Relaxed structures: P-6m2 WN(10-10) on I4/mcm TiSb2(110)

10 cells of WN(10-10) on 3 of TiSb2(110), with [0001] along [001]; the film is strained by +0.2% and −0.4% in the plane and +0.3% along its normal. The learned potential PET-MAD placed the film on the substrate, for up to three pairs of terminations. DFT then relaxed up to 6 Å on each side of the interface, with the rest of the substrate held and the rest of the film rigid, and the same atoms of each slab alone.

The interface (50 N, 36 Sb, 18 Ti and 50 W atoms), relaxed in r2SCAN+rVV10:
154
Lattice="3.0215 4.9327 0 -13.5898 4.9327 0 0 0 38.4" pbc="T T F"
Sb -0.728 0.448 6.92
Sb -3.313 2.032 6.922
Sb -8.78 5.381 6.92
Sb -3.243 5.381 6.92
Sb -11.365 6.965 6.922
Sb -5.828 6.965 6.922
Sb -6.031 3.709 8.212
Sb -0.494 3.709 8.212
Sb -8.546 8.642 8.212
Ti 0.753 1.233 9.298
Ti -8.807 3.698 9.298
Ti -3.27 3.698 9.298
Ti -7.299 6.166 9.298
Ti -1.762 6.166 9.298
Ti -11.322 8.631 9.298
Sb -2.012 1.234 10.139
Sb -10.065 6.167 10.139
Sb -4.528 6.167 10.139
Sb -4.816 2.95 11.626
Sb 0.721 2.95 11.626
Sb -7.263 4.449 11.626
Sb -1.726 4.449 11.626
Sb -7.332 7.883 11.626
Sb -9.778 9.381 11.626
Sb -2.013 1.233 13.06
Sb -10.066 6.166 13.06
Sb -4.529 6.166 13.06
Ti 0.755 1.233 13.986
Ti -8.808 3.7 13.986
Ti -3.271 3.699 13.986
Ti 2.266 3.7 13.986
Ti -7.297 6.166 13.986
Ti -1.76 6.166 13.986
Sb -6.038 3.699 14.955
Sb -0.482 3.692 14.97
Sb -8.571 8.645 14.969
Sb -0.721 0.508 16.229
Sb -11.298 6.985 16.23
Sb -3.272 2.011 16.277
Sb -8.8 5.398 16.276
Sb -3.254 5.386 16.284
Sb -5.8 6.945 16.285
Sb -6.094 3.607 17.959
Sb -0.537 3.593 18.064
Sb -8.63 8.55 18.061
Ti -7.4 6.08 18.948
Sb -2.083 1.081 19.015
Ti -8.838 3.616 18.96
Ti -3.294 3.567 18.951
Sb -10.16 6.029 19.014
Sb -4.624 6.004 19.036
Ti -1.814 6.102 18.964
Ti 0.662 1.112 19.362
Ti -11.378 8.486 19.365
N -0.44 1.831 21.04
N -2.916 3.366 20.972
N -9.269 3.799 20.974
N 1.049 4.246 21.037
N -11.774 5.319 21.035
N -1.442 5.788 20.974
N -7.736 6.318 20.971
N -10.229 7.828 21.038
N -5.348 4.803 21.085
N -3.821 7.298 21.08
W -4.888 2.844 21.732
W -7.303 4.325 21.733
W -2.467 1.352 21.799
W -0.95 3.818 21.784
W -3.364 5.303 21.784
W -9.732 5.802 21.798
W -5.805 6.799 21.784
W -12.138 7.271 21.846
W -8.225 8.275 21.783
W -10.634 9.743 21.845
N -1.725 2.6 23.422
N -8.062 3.104 23.432
N -4.128 4.068 23.433
N -10.471 4.564 23.423
N -0.217 5.062 23.423
N -6.559 5.558 23.431
N -2.61 6.548 23.431
N -8.957 7.033 23.42
N -12.894 6.045 23.502
N -11.383 8.512 23.502
W -1.283 0.632 24.228
W -3.68 2.101 24.215
W 0.227 3.098 24.219
W -6.095 3.587 24.223
W -2.169 4.568 24.213
W -8.514 5.065 24.216
W -4.584 6.053 24.201
W -10.914 6.529 24.228
W -7.004 7.532 24.213
W -9.402 8.995 24.218
N -0.511 1.854 25.874
N -2.927 3.333 25.874
N -9.269 3.827 25.874
N 1 4.32 25.874
N -5.343 4.813 25.874
N -11.685 5.306 25.874
N -1.416 5.8 25.874
N -7.759 6.293 25.874
N -3.832 7.279 25.874
N -10.174 7.773 25.874
W -2.475 1.361 26.699
W -4.89 2.841 26.699
W -0.964 3.828 26.699
W -7.306 4.321 26.699
W -3.38 5.307 26.699
W -9.722 5.801 26.699
W -5.796 6.787 26.699
W -12.138 7.28 26.699
W -8.211 8.267 26.699
W -10.627 9.747 26.699
N -1.718 2.6 28.333
N -8.06 3.093 28.333
N -4.133 4.08 28.333
N -10.476 4.573 28.333
N -0.207 5.066 28.333
N -6.549 5.559 28.333
N -12.892 6.053 28.333
N -2.623 6.546 28.333
N -8.965 7.039 28.333
N -11.381 8.519 28.333
W -1.267 0.627 29.178
W -3.683 2.107 29.178
W 0.244 3.093 29.178
W -6.098 3.587 29.178
W -2.172 4.573 29.178
W -8.514 5.066 29.178
W -4.588 6.053 29.178
W -10.93 6.546 29.178
W -7.003 7.533 29.178
W -9.419 9.013 29.178
N -0.51 1.859 30.836
N -2.925 3.339 30.836
N -9.268 3.832 30.836
N 1.001 4.326 30.836
N -5.341 4.819 30.836
N -11.684 5.312 30.836
N -1.415 5.805 30.836
N -7.757 6.299 30.836
N -3.831 7.285 30.836
N -10.173 7.778 30.836
W -2.473 1.365 31.548
W -4.889 2.844 31.548
W -0.962 3.831 31.548
W -7.304 4.324 31.548
W -3.378 5.311 31.548
W -9.72 5.804 31.548
W -5.794 6.79 31.548
W -12.136 7.284 31.548
W -8.209 8.27 31.548
W -10.625 9.75 31.548

The strained slab of P-6m2 WN(10-10) alone (50 N and 50 W atoms), relaxed in r2SCAN+rVV10:
100
Lattice="3.0215 4.9327 0 -13.5898 4.9327 0 0 0 24" pbc="T T F"
N -0.496 1.889 6.748
N -2.911 3.369 6.748
N -9.254 3.863 6.748
N 1.015 4.356 6.748
N -5.327 4.849 6.748
N -11.67 5.342 6.748
N -1.401 5.835 6.748
N -7.743 6.329 6.748
N -3.817 7.315 6.748
N -10.159 7.809 6.748
W -2.46 1.396 7.462
W -4.876 2.876 7.462
W -0.949 3.863 7.462
W -7.292 4.356 7.462
W -3.365 5.342 7.462
W -9.707 5.836 7.462
W -5.781 6.822 7.462
W -12.123 7.316 7.462
W -8.197 8.302 7.462
W -10.613 9.782 7.462
N -1.704 2.631 9.119
N -8.046 3.123 9.119
N -4.12 4.11 9.119
N -10.462 4.604 9.119
N -0.193 5.097 9.119
N -6.535 5.591 9.119
N -12.878 6.083 9.119
N -2.609 6.577 9.119
N -8.951 7.069 9.119
N -11.367 8.55 9.119
W -1.252 0.657 9.89
W -3.667 2.136 9.89
W 0.26 3.123 9.89
W -6.083 3.616 9.89
W -2.156 4.603 9.89
W -8.498 5.096 9.89
W -4.572 6.082 9.89
W -10.915 6.576 9.89
W -6.988 7.563 9.89
W -9.404 9.042 9.89
N -0.497 1.886 11.552
N -2.913 3.366 11.552
N -9.255 3.859 11.552
N 1.014 4.353 11.552
N -5.329 4.846 11.552
N -11.671 5.339 11.552
N -1.402 5.832 11.552
N -7.745 6.326 11.552
N -3.818 7.312 11.552
N -10.16 7.805 11.552
W -2.461 1.394 12.377
W -4.876 2.874 12.377
W -0.95 3.86 12.377
W -7.292 4.354 12.377
W -3.366 5.34 12.377
W -9.708 5.833 12.377
W -5.782 6.82 12.377
W -12.124 7.313 12.377
W -8.197 8.3 12.377
W -10.613 9.78 12.377
N -1.704 2.632 14.011
N -8.046 3.126 14.011
N -4.119 4.112 14.011
N -10.462 4.606 14.011
N -0.193 5.099 14.011
N -6.535 5.592 14.011
N -12.878 6.085 14.011
N -2.609 6.579 14.011
N -8.951 7.072 14.011
N -11.367 8.552 14.011
W -1.253 0.66 14.856
W -3.669 2.14 14.856
W 0.258 3.126 14.856
W -6.084 3.619 14.856
W -2.158 4.606 14.856
W -8.5 5.099 14.856
W -4.574 6.086 14.856
W -10.916 6.579 14.856
W -6.989 7.565 14.856
W -9.405 9.045 14.856
N -0.496 1.892 16.514
N -2.911 3.372 16.514
N -9.254 3.865 16.514
N 1.015 4.358 16.514
N -5.327 4.852 16.514
N -11.67 5.345 16.514
N -1.401 5.838 16.514
N -7.743 6.331 16.514
N -3.817 7.318 16.514
N -10.159 7.811 16.514
W -2.459 1.397 17.227
W -4.875 2.877 17.227
W -0.948 3.863 17.227
W -7.29 4.357 17.227
W -3.364 5.343 17.227
W -9.706 5.837 17.227
W -5.78 6.823 17.227
W -12.122 7.316 17.227
W -8.195 8.303 17.227
W -10.611 9.783 17.227

The interface (50 N, 36 Sb, 18 Ti and 50 W atoms), relaxed in r2SCAN+rVV10:
154
Lattice="3.0215 4.9327 0 -13.5898 4.9327 0 0 0 40.32" pbc="T T F"
Sb -2.019 1.229 7.272
Sb -10.072 6.162 7.272
Sb -4.534 6.162 7.272
Ti 0.752 1.236 8.302
Ti -8.807 3.7 8.3
Ti -3.27 3.7 8.3
Ti 2.267 3.7 8.3
Ti -7.3 6.169 8.302
Ti -1.763 6.169 8.302
Sb -6.038 3.705 8.802
Sb -0.501 3.705 8.802
Sb -8.554 8.638 8.802
Sb -0.799 0.496 10.571
Sb -3.225 1.982 10.57
Sb -8.852 5.428 10.571
Sb -3.315 5.428 10.571
Sb -11.278 6.915 10.57
Sb -5.741 6.915 10.57
Sb -6.039 3.702 11.95
Sb -0.501 3.702 11.95
Sb -8.554 8.635 11.95
Ti 0.755 1.233 12.892
Ti -8.808 3.7 12.892
Ti -3.271 3.699 12.892
Ti 2.266 3.699 12.892
Ti -7.297 6.166 12.892
Ti -1.76 6.166 12.892
Sb -2.013 1.233 13.819
Sb -10.066 6.166 13.819
Sb -4.529 6.166 13.819
Sb -7.233 4.428 15.222
Sb -7.355 7.899 15.218
Sb -4.793 2.935 15.262
Sb 0.72 2.949 15.276
Sb -1.726 4.45 15.281
Sb -9.794 9.391 15.252
Sb -10.061 6.164 16.729
Sb -4.524 6.161 16.738
Sb -2.009 1.231 16.806
Ti -8.805 3.696 17.491
Ti -7.293 6.163 17.486
Ti -12.806 6.159 17.649
Ti -11.307 8.614 17.644
Ti -3.274 3.71 17.671
Ti -1.775 6.161 17.677
Sb -5.999 3.679 18.648
Sb -8.585 8.642 18.633
Sb -0.503 3.696 18.71
Sb -8.494 5.207 19.928
Sb -3.55 5.553 19.935
Sb -11.049 6.783 19.902
Sb -6.062 7.101 19.926
Sb -0.752 0.465 19.977
Sb -3.188 1.947 19.981
N -1.148 2.452 22.524
N -7.49 2.914 22.533
N -3.592 3.893 22.543
N -9.957 4.387 22.541
N 0.315 4.84 22.524
N -6 5.348 22.534
N -12.339 5.859 22.543
N -2.08 6.363 22.541
N -8.432 6.877 22.541
N -10.826 8.33 22.544
W -0.72 0.44 23.137
W -3.13 1.917 23.137
W -7.955 4.871 23.209
W -4.048 5.87 23.198
W -10.374 6.354 23.227
W -6.469 7.354 23.193
W 0.792 2.906 23.271
W -5.535 3.389 23.263
W -1.627 4.388 23.268
W -8.889 8.836 23.266
N 0.009 1.633 24.884
N -2.397 3.12 24.887
N -8.726 3.635 24.876
N 1.571 4.183 24.885
N -4.783 4.649 24.9
N -11.128 5.145 24.907
N -0.847 5.648 24.885
N -7.203 6.122 24.876
N -3.293 7.079 24.899
N -9.636 7.576 24.908
W -0.408 3.64 25.645
W -1.931 1.182 25.669
W -4.348 2.661 25.673
W -6.77 4.147 25.652
W -2.818 5.115 25.668
W -9.161 5.612 25.662
W -5.246 6.604 25.663
W -11.613 7.116 25.667
W -7.658 8.083 25.66
W -10.069 9.56 25.677
N -1.171 2.41 27.321
N -7.514 2.903 27.321
N -3.587 3.89 27.321
N -9.93 4.383 27.321
N 0.339 4.876 27.321
N -6.003 5.369 27.321
N -12.345 5.863 27.321
N -2.076 6.356 27.321
N -8.419 6.849 27.321
N -10.835 8.329 27.321
W -0.719 0.438 28.146
W -3.135 1.917 28.146
W 0.792 2.904 28.146
W -5.551 3.397 28.146
W -1.624 4.384 28.146
W -7.967 4.877 28.146
W -4.04 5.864 28.146
W -10.382 6.357 28.146
W -6.456 7.343 28.146
W -8.872 8.823 28.146
N 0.038 1.676 29.78
N -2.378 3.156 29.78
N -8.72 3.649 29.78
N 1.549 4.143 29.78
N -4.794 4.636 29.78
N -11.136 5.129 29.78
N -0.867 5.622 29.78
N -7.209 6.116 29.78
N -3.283 7.102 29.78
N -9.625 7.595 29.78
W -1.927 1.183 30.625
W -4.343 2.663 30.625
W -0.416 3.65 30.625
W -6.759 4.143 30.625
W -2.832 5.129 30.625
W -9.174 5.623 30.625
W -5.248 6.609 30.625
W -11.59 7.103 30.625
W -7.664 8.089 30.625
W -10.08 9.569 30.625
N -1.17 2.416 32.282
N -7.512 2.909 32.282
N -3.586 3.895 32.282
N -9.928 4.389 32.282
N 0.341 4.882 32.282
N -6.002 5.375 32.282
N -12.344 5.868 32.282
N -2.075 6.362 32.282
N -8.417 6.855 32.282
N -10.833 8.335 32.282
W -0.717 0.441 32.995
W -3.133 1.921 32.995
W 0.793 2.907 32.995
W -5.549 3.401 32.995
W -1.622 4.387 32.995
W -7.965 4.88 32.995
W -4.038 5.867 32.995
W -10.38 6.36 32.995
W -6.454 7.347 32.995
W -8.87 8.826 32.995
